Relaxed structures from a DFT study of interstitial Cu at the intrinsic stacking fault on (111) in InSb (F-43m)

They can include metastable forms, forms that only their symmetry keeps from distorting, and reference structures, such as a clean host or a free molecule. Many lattices were held, and may come from another functional. Learned potentials proposed many of the starting structures, and made any amorphous part.

A periodic cell with the fault and a point defect at one site (1 Cu, 60 In and 60 Sb atoms, charge +1), relaxed in r2SCAN:
121
Lattice="13.928 -8.0413 0 0 16.0826 0 0 0 18.9736" pbc="T T T"
Sb 11.591 -4.019 2.829
Sb 4.652 0.008 2.828
Sb 9.284 -0.002 2.827
Sb 13.926 -0.007 2.826
Sb 2.334 4.022 2.83
Sb 6.968 4.021 2.827
Sb 11.607 4.002 2.827
Sb 4.641 8.039 2.827
Sb 9.271 8.049 2.827
Sb 13.924 8.036 2.843
Sb 2.317 12.044 2.828
Sb 6.958 12.062 2.826
In 11.575 6.681 3.747
In 2.349 14.723 3.749
In 13.926 -5.33 3.754
In 6.968 -1.344 3.772
In 11.605 -1.338 3.772
In 4.652 2.684 3.772
In 9.28 2.674 3.774
In 13.926 2.669 3.773
In 2.321 6.704 3.771
In 6.957 6.698 3.774
In 4.645 10.717 3.773
In 9.275 10.724 3.772
Cu 0.045 0.073 5.614
Sb 13.925 -5.385 6.622
Sb 6.962 -1.323 6.615
Sb 11.594 -1.349 6.615
Sb 4.656 2.688 6.611
Sb 9.298 2.685 6.617
Sb 13.926 2.661 6.612
Sb 2.337 6.695 6.614
Sb 6.97 6.714 6.616
Sb 11.654 6.729 6.607
Sb 4.628 10.724 6.616
Sb 9.268 10.729 6.612
Sb 2.282 14.762 6.613
In 11.57 -6.675 7.61
In 4.662 -2.684 7.578
In 9.272 -2.681 7.582
In 11.608 1.331 7.581
In 2.355 1.364 7.609
In 6.972 1.354 7.582
In 0.003 5.402 7.584
In 4.658 5.361 7.582
In 9.282 5.363 7.574
In 2.317 9.374 7.582
In 6.954 9.392 7.581
In 0 13.357 7.609
Sb 4.634 -2.676 10.428
Sb 9.281 -2.682 10.43
Sb 6.964 1.342 10.43
Sb 11.607 1.338 10.43
Sb -0.001 5.353 10.432
Sb 4.645 5.36 10.43
Sb 9.292 5.365 10.425
Sb 2.318 9.379 10.43
Sb 6.962 9.383 10.43
Sb 2.32 1.339 10.45
Sb 13.926 5.358 10.451
Sb 11.604 9.38 10.451
In 13.926 -5.363 11.392
In 6.962 -1.338 11.378
In 11.602 -1.342 11.379
In 4.648 2.683 11.387
In 9.286 2.68 11.377
In 13.926 2.671 11.389
In 2.323 6.699 11.379
In 6.964 6.702 11.377
In 11.604 6.698 11.394
In 4.639 10.72 11.377
In 9.276 10.724 11.388
In 2.319 14.74 11.393
Sb 9.285 -5.361 14.239
Sb 2.322 -1.341 14.243
Sb 6.964 -1.341 14.23
Sb 11.607 -1.34 14.231
Sb 0 2.681 14.242
Sb 4.643 2.68 14.238
Sb 9.285 2.681 14.229
Sb 2.322 6.701 14.231
Sb 6.964 6.7 14.23
Sb 11.607 6.701 14.244
Sb 0 10.722 14.24
Sb 4.643 10.722 14.23
In 11.607 -6.701 15.182
In 4.647 -2.682 15.175
In 9.286 -2.679 15.175
In 2.322 1.34 15.18
In 6.966 1.339 15.174
In 11.605 1.34 15.174
In 0.001 5.365 15.175
In 4.643 5.362 15.175
In 9.282 5.359 15.175
In 2.324 9.381 15.175
In 6.963 9.38 15.174
In 0.001 13.402 15.183
Sb 11.594 -6.695 18.029
Sb 4.647 -2.684 18.018
Sb 9.285 -2.679 18.018
Sb 2.334 1.347 18.028
Sb 6.966 1.339 18.018
Sb 11.605 1.338 18.017
Sb -0.001 5.365 18.018
Sb 4.643 5.362 18.018
Sb 9.28 5.357 18.018
Sb 2.322 9.379 18.018
Sb 6.962 9.38 18.017
Sb 0 13.39 18.031
In 0.002 0.003 18.911
In 6.968 -4.024 18.959
In 11.608 -4.011 18.96
In 4.651 -0.008 18.959
In 9.285 0 18.96
In 2.319 4.031 18.96
In 6.96 4.017 18.96
In 11.597 4.016 18.959
In 0 8.045 18.959
In 4.643 8.041 18.96
In 9.276 8.033 18.959
In 2.331 12.058 18.959

A periodic cell with the fault and a point defect at one site (1 Cu, 60 In and 60 Sb atoms, charge +1), relaxed in r2SCAN:
121
Lattice="13.928 -8.0413 0 0 16.0826 0 0 0 18.9736" pbc="T T T"
In 6.966 -4.019 0.015
In 11.608 -4.021 0.013
In 0 -0.001 0.015
In 4.647 -0.018 0.023
In 9.285 -0.018 0.022
In 2.308 4.031 0.023
In 6.966 4.02 0.011
In 11.622 4.031 0.023
In 0.002 8.041 0.014
In 4.627 8.048 0.023
In 9.303 8.048 0.023
In 2.323 12.062 0.013
Sb 11.608 -4.021 2.849
Sb 6.966 4.02 2.847
Sb -0.001 8.042 2.85
Sb 2.323 12.062 2.849
Sb 0.004 0.001 2.851
Sb 4.646 -0.005 2.856
Sb 9.285 -0.005 2.855
Sb 2.319 4.024 2.856
Sb 11.611 4.024 2.856
Sb 4.639 8.042 2.856
Sb 9.292 8.042 2.856
Sb 6.965 12.059 2.851
In 9.288 -5.359 3.792
In 2.322 -1.342 3.792
In 6.966 -1.346 3.796
In 11.609 -1.342 3.792
In 0 2.68 3.792
In 4.642 2.679 3.782
In 9.29 2.679 3.782
In 2.317 6.704 3.796
In 6.966 6.704 3.782
In 11.613 6.704 3.796
In 0.003 10.722 3.792
In 4.643 10.723 3.792
Sb 9.287 -5.362 6.633
Sb 2.323 -1.341 6.633
Sb 6.965 -1.347 6.635
Sb 11.607 -1.341 6.633
Sb 0.001 2.68 6.633
Sb 4.642 2.679 6.623
Sb 9.288 2.679 6.623
Sb 2.317 6.704 6.636
Sb 6.965 6.702 6.623
Sb 11.613 6.704 6.636
Sb 0.001 10.721 6.633
Sb 4.643 10.721 6.633
In 11.608 -6.698 7.578
In 9.289 -2.683 7.578
In 13.926 -2.682 7.578
In 2.323 1.34 7.573
In 6.965 1.339 7.557
In 11.607 1.34 7.574
In 4.643 5.361 7.557
In 9.288 5.361 7.557
In 2.322 9.384 7.578
In 6.965 9.38 7.573
In 0.004 13.401 7.578
In 4.642 13.4 7.578
Sb 11.61 -6.696 10.434
Sb 9.289 -2.686 10.433
Sb 13.922 -2.681 10.434
Sb 2.321 1.339 10.431
Sb 6.965 1.334 10.413
Sb 11.607 1.34 10.432
Sb 4.64 5.362 10.413
Sb 9.29 5.363 10.413
Sb 2.319 9.386 10.434
Sb 6.964 9.382 10.431
Sb 0.007 13.401 10.433
Sb 4.64 13.397 10.433
In 4.65 2.683 11.343
In 9.278 2.684 11.345
In 6.964 6.693 11.344
In 2.325 -1.338 11.382
In 6.964 -1.344 11.357
In 11.603 -1.338 11.383
In 0.004 2.682 11.382
In 13.924 2.681 11.382
In 2.32 6.701 11.355
In 11.609 6.701 11.356
In 4.643 10.716 11.382
In 9.285 10.716 11.382
Sb 6.966 -1.369 14.215
Sb 2.337 -1.334 14.239
Sb 11.594 -1.332 14.24
Sb 0.011 2.691 14.239
Sb 4.647 2.684 14.214
Sb 9.272 2.69 14.215
Sb 13.916 2.689 14.239
Sb 2.297 6.717 14.214
Sb 6.966 6.698 14.214
Sb 11.636 6.717 14.214
Sb 4.64 10.709 14.239
Sb 9.288 10.708 14.239
Cu 6.946 4.033 14.554
In 11.617 -6.695 15.198
In 9.287 -2.691 15.198
In 13.919 -2.672 15.198
In 2.293 1.326 15.246
In 6.962 1.262 15.234
In 11.628 1.33 15.243
In 4.573 5.403 15.236
In 9.356 5.405 15.233
In 2.312 9.388 15.198
In 6.964 9.416 15.246
In 0.013 13.408 15.198
In 4.646 13.392 15.198
Sb 11.615 -6.698 18.036
Sb 9.285 -2.688 18.035
Sb 13.923 -2.676 18.036
Sb 2.315 9.384 18.035
Sb 0.007 13.406 18.035
Sb 4.645 13.394 18.035
Sb 2.332 1.345 18.071
Sb 6.965 1.334 18.061
Sb 11.598 1.346 18.069
Sb 4.639 5.364 18.063
Sb 9.292 5.364 18.06
Sb 6.965 9.371 18.071

A periodic cell with the fault and a point defect at one site (1 Cu, 60 In and 60 Sb atoms, charge +1), relaxed in r2SCAN:
121
Lattice="13.928 -8.0413 0 0 16.0826 0 0 0 18.9736" pbc="T T T"
In 6.967 -4.019 0.002
In 4.666 -0.01 0.012
In 11.601 4.023 0.002
In 2.321 4.071 0.01
In 13.903 8.031 0.011
In 2.32 12.066 0.01
Sb 13.922 -8.036 2.847
Sb 6.965 -4.015 2.84
Sb 11.6 -4.01 2.826
Sb 4.645 0.005 2.847
Sb 9.276 0.011 2.822
Sb 13.925 0.012 2.833
Sb 2.32 4.035 2.845
Sb 6.968 4.032 2.827
Sb 11.603 4.026 2.839
Sb 4.643 8.053 2.832
Sb 9.291 8.052 2.822
Sb 2.32 12.071 2.847
In 9.286 -5.356 3.777
In 13.919 -5.348 3.763
In 2.32 -1.331 3.783
In 6.968 -1.336 3.78
In 11.6 -1.327 3.762
In 4.649 2.694 3.763
In 9.282 2.685 3.777
In 13.924 2.69 3.781
In 2.32 6.719 3.772
In 6.968 6.715 3.762
In 11.6 6.705 3.78
In 4.644 10.731 3.781
Sb 9.286 -5.352 6.621
Sb 13.898 -5.328 6.61
Sb 2.32 -1.33 6.634
Sb 6.966 -1.336 6.622
Sb 11.597 -1.321 6.607
Sb 4.67 2.714 6.61
Sb 9.282 2.69 6.62
Sb 2.32 6.723 6.613
Sb 6.97 6.721 6.607
Sb 11.602 6.706 6.622
Sb -0.001 10.733 6.623
Sb 4.641 10.733 6.623
In 2.32 1.389 7.451
In 4.647 -2.672 7.571
In 9.29 -2.673 7.565
In 13.923 -2.646 7.552
In 6.969 1.34 7.569
In 11.605 1.354 7.567
In 4.646 5.395 7.552
In 9.279 5.369 7.565
In 13.921 5.369 7.571
In 2.321 9.398 7.571
In 6.964 9.395 7.567
In 11.601 9.382 7.569
Sb 9.288 -2.682 10.419
Sb 13.925 -2.653 10.408
Sb 2.323 1.291 10.37
Sb 6.979 1.317 10.428
Sb 11.603 1.339 10.422
Sb 4.645 5.388 10.408
Sb 9.282 5.36 10.418
Sb 2.321 9.384 10.424
Sb 6.969 9.38 10.422
Sb 11.593 9.358 10.429
Sb 0 13.388 10.425
Sb 4.642 13.387 10.425
In 13.888 -5.333 11.308
In 4.682 2.707 11.308
In 9.281 -5.355 11.378
In 6.959 -1.367 11.378
In 11.595 -1.336 11.383
In 9.289 2.686 11.378
In 13.923 2.668 11.381
In 2.321 6.708 11.375
In 6.973 6.706 11.382
In 11.61 6.675 11.378
In 4.646 10.71 11.381
In 2.321 14.704 11.392
Cu 2.313 2.261 12.82
Sb 9.301 -5.365 14.23
Sb 6.963 -1.374 14.227
Sb 11.61 -1.35 14.234
Sb 0.044 2.7 14.232
Sb 4.599 2.7 14.23
Sb 9.27 2.676 14.23
Sb 13.916 2.667 14.234
Sb 2.322 6.731 14.225
Sb 6.961 6.692 14.234
Sb 11.608 6.667 14.227
Sb 4.655 10.708 14.234
Sb 2.321 14.701 14.251
In 9.297 -2.689 15.19
In 6.959 1.3 15.151
In 11.593 1.331 15.185
In 13.919 5.333 15.198
In 0.024 5.394 15.19
In 4.621 5.393 15.189
In 9.274 5.353 15.19
In 11.611 9.34 15.151
In 2.322 9.403 15.191
In 6.978 9.372 15.184
In 4.653 13.374 15.198
In 2.323 1.24 15.334
Sb 11.619 -6.686 17.997
Sb 9.28 -2.672 18.026
Sb 13.921 -2.665 18.027
Sb 11.6 1.347 18.023
Sb 6.949 1.356 17.998
Sb 4.647 5.376 18.026
Sb 9.288 5.369 18.026
Sb 13.926 5.358 18.035
Sb 2.32 9.391 18.029
Sb 6.968 9.389 18.023
Sb 4.642 13.399 18.035
Sb 2.321 1.355 18.125
In 11.602 -4.011 18.962
In 9.274 0.013 18.954
In 13.924 0.017 18.97
In 6.967 4.031 18.963
In 4.645 8.058 18.969
In 9.295 8.055 18.954

A periodic cell with the fault and a point defect at one site (1 Cu, 60 In and 60 Sb atoms, charge +1), relaxed in r2SCAN:
121
Lattice="13.928 -8.0413 0 0 16.0826 0 0 0 18.9736" pbc="T T T"
Sb 6.963 -4.02 2.828
Sb 11.607 -4.015 2.82
Sb 0 0 2.796
Sb 4.648 -0.003 2.82
Sb 9.285 0 2.839
Sb 2.321 4.027 2.82
Sb 6.965 4.021 2.828
Sb 11.602 4.018 2.82
Sb 0 8.04 2.828
Sb 4.642 8.041 2.839
Sb 9.281 8.038 2.82
Sb 2.326 12.059 2.82
In 9.29 -5.363 3.745
In 2.317 -1.338 3.732
In 0 2.676 3.731
In 4.639 2.678 3.745
In 11.612 6.704 3.732
In 0 10.727 3.745
In 6.964 -1.343 3.772
In 11.609 -1.338 3.772
In 9.283 2.682 3.772
In 2.319 6.703 3.772
In 6.964 6.698 3.772
In 4.646 10.723 3.772
Sb 9.259 -5.346 6.593
Sb 11.605 -1.355 6.618
Sb 2.316 -1.337 6.594
Sb 6.953 -1.33 6.617
Sb 0 2.679 6.593
Sb 4.669 2.696 6.592
Sb 9.3 2.688 6.618
Sb 2.325 6.688 6.617
Sb 6.977 6.711 6.617
Sb 11.618 6.708 6.594
Sb -0.001 10.692 6.593
Sb 4.628 10.729 6.618
Cu 0.006 0.008 6.902
In 11.54 -6.657 7.618
In 4.671 -2.693 7.629
In 9.275 -2.675 7.58
In 6.976 1.348 7.58
In 11.607 1.329 7.58
In 2.391 1.382 7.618
In 9.263 5.349 7.627
In 0.002 5.395 7.63
In 4.655 5.367 7.58
In 2.321 9.371 7.58
In 6.953 9.389 7.58
In 0.003 13.324 7.618
Sb 9.282 -2.681 10.429
Sb 6.964 1.343 10.429
Sb 11.608 1.338 10.429
Sb 4.645 5.36 10.429
Sb 2.318 9.379 10.429
Sb 6.962 9.384 10.429
Sb 11.598 -6.697 10.454
Sb 4.641 -2.68 10.463
Sb 2.329 1.345 10.454
Sb -0.001 5.36 10.464
Sb 9.285 5.361 10.462
Sb -0.001 13.393 10.454
In 9.27 -5.353 11.397
In 2.318 -1.339 11.394
In 6.971 -1.333 11.389
In 11.594 -1.338 11.389
In -0.001 2.677 11.395
In 4.656 2.688 11.397
In 9.287 2.669 11.389
In 2.331 6.703 11.389
In 6.955 6.709 11.389
In 11.607 6.701 11.394
In -0.001 10.705 11.397
In 4.638 10.71 11.389
Sb 9.28 -5.358 14.244
Sb 2.32 -1.339 14.242
Sb 6.965 -1.338 14.238
Sb 11.604 -1.34 14.239
Sb 0 2.679 14.242
Sb 4.648 2.684 14.244
Sb 9.287 2.679 14.238
Sb 2.324 6.701 14.239
Sb 6.963 6.703 14.238
Sb 11.608 6.702 14.241
Sb 0 10.716 14.244
Sb 4.641 10.72 14.239
In 11.603 -6.698 15.177
In 4.645 -2.681 15.175
In 9.284 -2.677 15.185
In 2.326 1.343 15.177
In 6.968 1.34 15.185
In 11.605 1.338 15.185
In 0 5.364 15.175
In 4.645 5.364 15.184
In 9.284 5.36 15.174
In 2.324 9.379 15.185
In 6.961 9.381 15.185
In 0 13.398 15.177
Sb 11.601 -6.698 18.016
Sb 4.644 -2.682 18.016
Sb 9.283 -2.678 18.025
Sb 2.326 1.343 18.016
Sb 6.967 1.34 18.025
Sb 11.605 1.337 18.025
Sb -0.001 5.363 18.016
Sb 4.644 5.363 18.025
Sb 9.283 5.359 18.015
Sb 2.322 9.378 18.025
Sb 6.961 9.381 18.025
Sb 0 13.396 18.016
In 0 0 18.928
In 6.963 -4.021 18.96
In 11.607 -4.018 18.952
In 4.645 -0.003 18.952
In 9.285 0 18.969
In 2.32 4.024 18.952
In 6.964 4.021 18.96
In 11.603 4.02 18.952
In 0 8.041 18.96
In 4.643 8.041 18.969
In 9.283 8.038 18.952
In 2.324 12.061 18.952

A periodic cell with the fault and a point defect at one site (1 Cu, 60 In and 60 Sb atoms, charge +1), relaxed in r2SCAN:
121
Lattice="13.928 -8.0413 0 0 16.0826 0 0 0 18.9736" pbc="T T T"
Sb 6.963 -4.02 2.833
Sb 11.602 -4.019 2.831
Sb 4.644 -0.004 2.832
Sb 9.286 0 2.836
Sb 13.925 0.004 2.832
Sb 2.321 4.021 2.83
Sb 6.968 4.022 2.832
Sb 11.606 4.021 2.833
Sb 4.645 8.045 2.832
Sb 9.285 8.042 2.836
Sb 13.926 8.037 2.832
Sb 2.321 12.063 2.837
In 9.283 -5.361 3.773
In 13.925 -5.362 3.754
In 2.322 -1.338 3.772
In 6.966 -1.342 3.773
In 11.607 -1.34 3.771
In 4.645 2.679 3.754
In 9.288 2.68 3.773
In 2.321 6.704 3.754
In 6.963 6.702 3.771
In 11.605 6.699 3.773
In -0.001 10.725 3.773
In 4.643 10.725 3.773
Sb 13.921 -5.365 6.598
Sb 6.966 -1.345 6.618
Sb 11.603 -1.338 6.617
Sb 4.647 2.676 6.598
Sb 9.29 2.681 6.618
Sb 13.924 2.685 6.618
Sb 2.32 6.707 6.598
Sb 6.966 6.703 6.617
Sb 11.603 6.696 6.618
Sb 4.644 10.726 6.618
Sb 9.279 10.722 6.618
Sb 2.32 14.739 6.618
In 2.321 1.347 7.523
In 6.966 1.339 7.541
In 0.005 5.357 7.521
In 4.637 5.357 7.52
In 2.321 9.384 7.54
In 11.603 9.38 7.541
In 4.643 -2.676 7.565
In 9.288 -2.682 7.565
In 11.609 1.339 7.565
In 9.282 5.359 7.565
In 6.96 9.38 7.565
In -0.001 13.406 7.565
Sb 4.645 -2.665 10.422
Sb 9.296 -2.689 10.422
Sb 6.987 1.327 10.4
Sb 11.621 1.338 10.422
Sb 2.32 1.353 10.392
Sb 0.005 5.357 10.391
Sb 4.638 5.359 10.39
Sb 9.274 5.351 10.422
Sb 13.925 5.376 10.422
Sb 2.321 9.409 10.399
Sb 6.949 9.379 10.422
Sb 11.581 9.368 10.399
Cu 2.325 4.03 10.659
In 13.861 -5.396 11.421
In 6.973 -1.344 11.387
In 11.578 -1.323 11.43
In 4.707 2.645 11.421
In 9.293 2.673 11.387
In 6.991 6.719 11.431
In 11.595 6.697 11.387
In 2.32 6.776 11.422
In 0.002 10.734 11.388
In 4.639 10.734 11.388
In 9.276 10.715 11.387
In 2.32 14.715 11.429
Sb 6.967 -1.339 14.236
Sb 9.286 2.679 14.236
Sb 11.604 6.703 14.236
Sb 0.002 10.724 14.237
Sb 4.64 10.724 14.237
Sb 9.284 10.72 14.236
Sb 13.921 -5.364 14.259
Sb 2.321 -1.337 14.265
Sb 11.609 -1.341 14.266
Sb 4.649 2.677 14.259
Sb 2.321 6.709 14.259
Sb 6.961 6.7 14.267
In 4.652 -2.682 15.189
In 9.279 -2.687 15.188
In 2.321 1.344 15.196
In 6.977 1.334 15.197
In 11.609 1.35 15.189
In 0.003 5.359 15.196
In 4.64 5.359 15.197
In 9.293 5.355 15.189
In 13.919 5.359 15.189
In 2.322 9.396 15.198
In 6.962 9.391 15.189
In 11.594 9.375 15.197
Sb 4.643 -2.682 18.027
Sb 9.283 -2.679 18.027
Sb 2.321 1.341 18.032
Sb 6.966 1.34 18.034
Sb 11.605 1.343 18.027
Sb -0.001 5.362 18.033
Sb 4.643 5.362 18.033
Sb 9.287 5.362 18.027
Sb 2.321 9.384 18.034
Sb 6.965 9.384 18.027
Sb 11.605 9.381 18.033
Sb -0.001 13.401 18.027
In 6.964 -4.02 18.97
In 11.603 -4.02 18.967
In 4.644 -0.003 18.967
In 9.288 -0.001 18.971
In 13.925 0.004 18.968
In 2.321 4.021 18.969
In 6.968 4.022 18.968
In 11.607 4.022 18.97
In 4.645 8.045 18.967
In 9.283 8.041 18.971
In 2.321 12.065 18.971
In -0.001 16.08 18.968

A periodic cell with the fault and a point defect at one site (1 Cu, 60 In and 60 Sb atoms, charge +1), relaxed in r2SCAN:
121
Lattice="13.928 -8.0413 0 0 16.0826 0 0 0 18.9736" pbc="T T T"
In 6.964 -4.02 0.003
In 11.593 -4.008 0.012
In 4.64 -0.017 0.012
In 9.288 -0.001 0.004
In 13.912 0.007 0.011
In 2.321 4.022 0.001
In 6.978 4.033 0.012
In 11.606 4.022 0.003
In 4.66 8.048 0.012
In 9.284 8.041 0.003
In 2.321 12.064 0.003
In 0.003 16.066 0.012
Sb 6.963 -4.021 2.838
Sb 11.602 -4.016 2.845
Sb 4.64 -0.005 2.845
Sb 9.282 0.001 2.839
Sb 13.922 0.001 2.845
Sb 2.32 4.021 2.836
Sb 6.966 4.025 2.845
Sb 11.606 4.021 2.838
Sb 4.647 8.042 2.845
Sb 9.286 8.043 2.839
Sb 2.321 12.06 2.839
Sb 0.001 16.078 2.845
In 9.283 -5.361 3.781
In 13.925 -5.362 3.772
In 6.964 -1.342 3.781
In 11.601 -1.337 3.786
In 4.644 2.679 3.772
In 9.287 2.681 3.781
In 2.321 6.704 3.772
In 6.968 6.705 3.786
In 11.605 6.7 3.781
In -0.001 10.724 3.781
In 4.643 10.723 3.781
In 2.32 14.736 3.786
Sb 9.283 -5.36 6.622
Sb 13.924 -5.361 6.612
Sb 6.963 -1.34 6.622
Sb 11.6 -1.337 6.625
Sb 4.643 2.68 6.612
Sb 9.284 2.681 6.622
Sb 13.926 2.68 6.622
Sb 2.32 6.704 6.613
Sb 6.968 6.704 6.625
Sb 11.606 6.701 6.622
Sb 4.642 10.722 6.622
Sb 2.32 14.737 6.625
In 2.32 1.34 7.546
In -0.001 5.362 7.547
In 4.642 5.362 7.547
In 11.606 -6.7 7.562
In 4.644 -2.682 7.567
In 9.282 -2.681 7.567
In 6.963 1.341 7.562
In 11.605 1.344 7.567
In 9.288 5.361 7.568
In 13.925 5.359 7.567
In 2.321 9.382 7.562
In 6.963 9.385 7.568
Sb 11.605 -6.701 10.42
Sb 9.278 -2.68 10.423
Sb 13.923 -2.677 10.403
Sb 2.321 1.336 10.402
Sb 6.965 1.341 10.42
Sb 11.604 1.347 10.423
Sb 4.647 5.364 10.403
Sb 9.291 5.361 10.423
Sb 13.924 5.357 10.422
Sb 2.321 9.383 10.42
Sb 6.967 9.388 10.423
Sb 4.646 13.398 10.423
In 11.603 -1.338 11.345
In 0.006 2.685 11.332
In 4.635 2.685 11.333
In 2.321 6.693 11.333
In 6.965 6.704 11.346
In 2.32 14.74 11.344
In 9.289 -5.358 11.371
In 6.959 -1.336 11.371
In 9.28 2.682 11.371
In 11.609 6.704 11.371
In 0 10.718 11.371
In 4.641 10.718 11.371
Sb 9.297 -5.351 14.228
Sb 6.951 -1.333 14.228
Sb 11.582 -1.326 14.203
Sb 0.007 2.68 14.202
Sb 4.636 2.683 14.203
Sb 9.275 2.689 14.228
Sb 2.32 6.69 14.203
Sb 6.989 6.714 14.204
Sb 11.621 6.707 14.228
Sb -0.001 10.707 14.228
Sb 4.645 10.706 14.228
Sb 2.322 14.71 14.202
Cu 2.32 4.008 14.52
In 9.276 -2.673 15.186
In 13.86 -2.645 15.222
In 2.323 1.256 15.224
In 6.992 1.326 15.236
In 11.598 1.345 15.187
In 4.709 5.4 15.222
In 9.296 5.367 15.186
In 2.322 9.41 15.234
In 6.975 9.386 15.186
In 11.579 9.366 15.236
In 0.001 13.39 15.187
In 4.644 13.39 15.186
Sb 9.279 -2.676 18.024
Sb 13.923 -2.677 18.049
Sb 11.6 1.344 18.025
Sb 4.647 5.364 18.049
Sb 9.291 5.366 18.024
Sb 6.971 9.385 18.024
Sb 0 13.395 18.024
Sb 4.642 13.395 18.024
Sb 11.616 -6.695 18.06
Sb 2.321 1.335 18.051
Sb 6.955 1.346 18.06
Sb 2.322 9.371 18.059

A periodic cell with the fault and a point defect at one site (1 Cu, 60 In and 60 Sb atoms, charge +1), relaxed in r2SCAN:
121
Lattice="13.928 -8.0413 0 0 16.0826 0 0 0 18.9736" pbc="T T T"
In 6.961 -4.01 0.005
In 11.594 -4.018 0.003
In 4.607 -0.019 0.009
In 2.287 4.002 0.009
In 7.014 4.046 0.046
In 11.619 4.032 0.008
In 0.006 8.035 0.005
In 9.3 8.048 0.008
In 13.915 8.033 0.006
In 2.318 12.049 0.004
Sb 11.603 -4.02 2.839
Sb 4.635 -0.008 2.843
Sb 9.272 0.004 2.826
Sb 13.922 0.004 2.839
Sb 2.311 4.018 2.842
Sb 11.608 4.022 2.841
Sb 4.639 8.027 2.826
Sb 9.287 8.043 2.841
Sb 13.923 8.039 2.841
Sb 2.319 12.06 2.839
Sb 6.963 12.055 2.839
Sb 6.951 4.013 2.865
In 9.287 -5.359 3.785
In 13.921 -5.366 3.788
In 6.958 -1.348 3.778
In 11.599 -1.338 3.773
In 4.621 2.668 3.787
In 9.292 2.68 3.78
In 2.311 6.7 3.778
In 6.966 6.708 3.78
In 11.605 6.701 3.787
In 0.001 10.723 3.786
In 4.639 10.714 3.773
In 2.313 14.74 3.788
Sb 9.289 -5.359 6.625
Sb 2.322 -1.334 6.63
Sb 6.968 -1.34 6.619
Sb 11.607 -1.337 6.615
Sb 0.006 2.679 6.63
Sb 4.644 2.681 6.628
Sb 9.289 2.683 6.621
Sb 2.324 6.705 6.619
Sb 6.968 6.703 6.62
Sb 11.611 6.705 6.625
Sb 0.003 10.725 6.625
Sb 4.646 10.72 6.615
In 11.61 -6.698 7.571
In 4.645 -2.681 7.559
In 9.29 -2.678 7.566
In 2.328 1.344 7.587
In 6.969 1.341 7.562
In 11.611 1.342 7.565
In 0.001 5.364 7.56
In 4.646 5.365 7.562
In 9.291 5.364 7.564
In 2.325 9.384 7.567
In 6.967 9.384 7.565
In 0.003 13.404 7.572
Sb 11.616 -6.7 10.425
Sb 9.291 -2.673 10.421
Sb 13.926 -2.678 10.416
Sb 6.994 1.334 10.422
Sb 11.624 1.345 10.419
Sb 4.652 5.392 10.422
Sb 9.293 5.366 10.418
Sb 2.33 9.384 10.421
Sb 6.976 9.395 10.419
Sb 0.005 13.411 10.425
Sb 4.642 13.4 10.415
Sb 2.335 1.35 10.45
In 4.683 2.705 11.314
In 9.298 -5.353 11.368
In 2.329 -1.341 11.375
In 6.961 -1.349 11.365
In 11.609 -1.333 11.368
In 0.002 2.689 11.375
In 9.308 2.688 11.362
In 2.313 6.704 11.367
In 6.981 6.718 11.363
In 11.61 6.704 11.374
In 0.013 10.73 11.368
In 4.649 10.722 11.369
Sb 9.29 -5.356 14.222
Sb 13.916 -5.363 14.229
Sb 6.95 -1.377 14.225
Sb 11.608 -1.341 14.224
Sb 4.62 2.662 14.235
Sb 9.308 2.691 14.219
Sb 2.289 6.701 14.226
Sb 6.984 6.716 14.22
Sb 11.609 6.701 14.23
Sb 0.009 10.721 14.222
Sb 4.642 10.723 14.224
Sb 2.313 14.735 14.229
In 7.019 1.296 15.123
In 4.638 5.421 15.125
In 9.295 -2.681 15.175
In 13.911 -2.695 15.19
In 2.284 1.32 15.192
In 11.623 1.336 15.163
In 9.292 5.365 15.179
In 13.923 5.353 15.18
In 2.327 9.385 15.175
In 6.967 9.398 15.163
In 11.598 9.378 15.18
In 4.62 13.395 15.191
Cu 5.609 3.232 16.671
Sb 11.608 -6.696 18.021
Sb 9.276 -2.671 18.016
Sb 13.914 -2.681 18.027
Sb 2.305 1.332 18.028
Sb 6.942 1.324 18.025
Sb 11.638 1.364 18.004
Sb 4.622 5.345 18.025
Sb 9.304 5.372 18.019
Sb 2.325 9.367 18.016
Sb 6.999 9.398 18.005
Sb 0.007 13.4 18.021
Sb 4.634 13.392 18.028
In 9.356 0.004 18.965
In 4.682 8.097 18.964
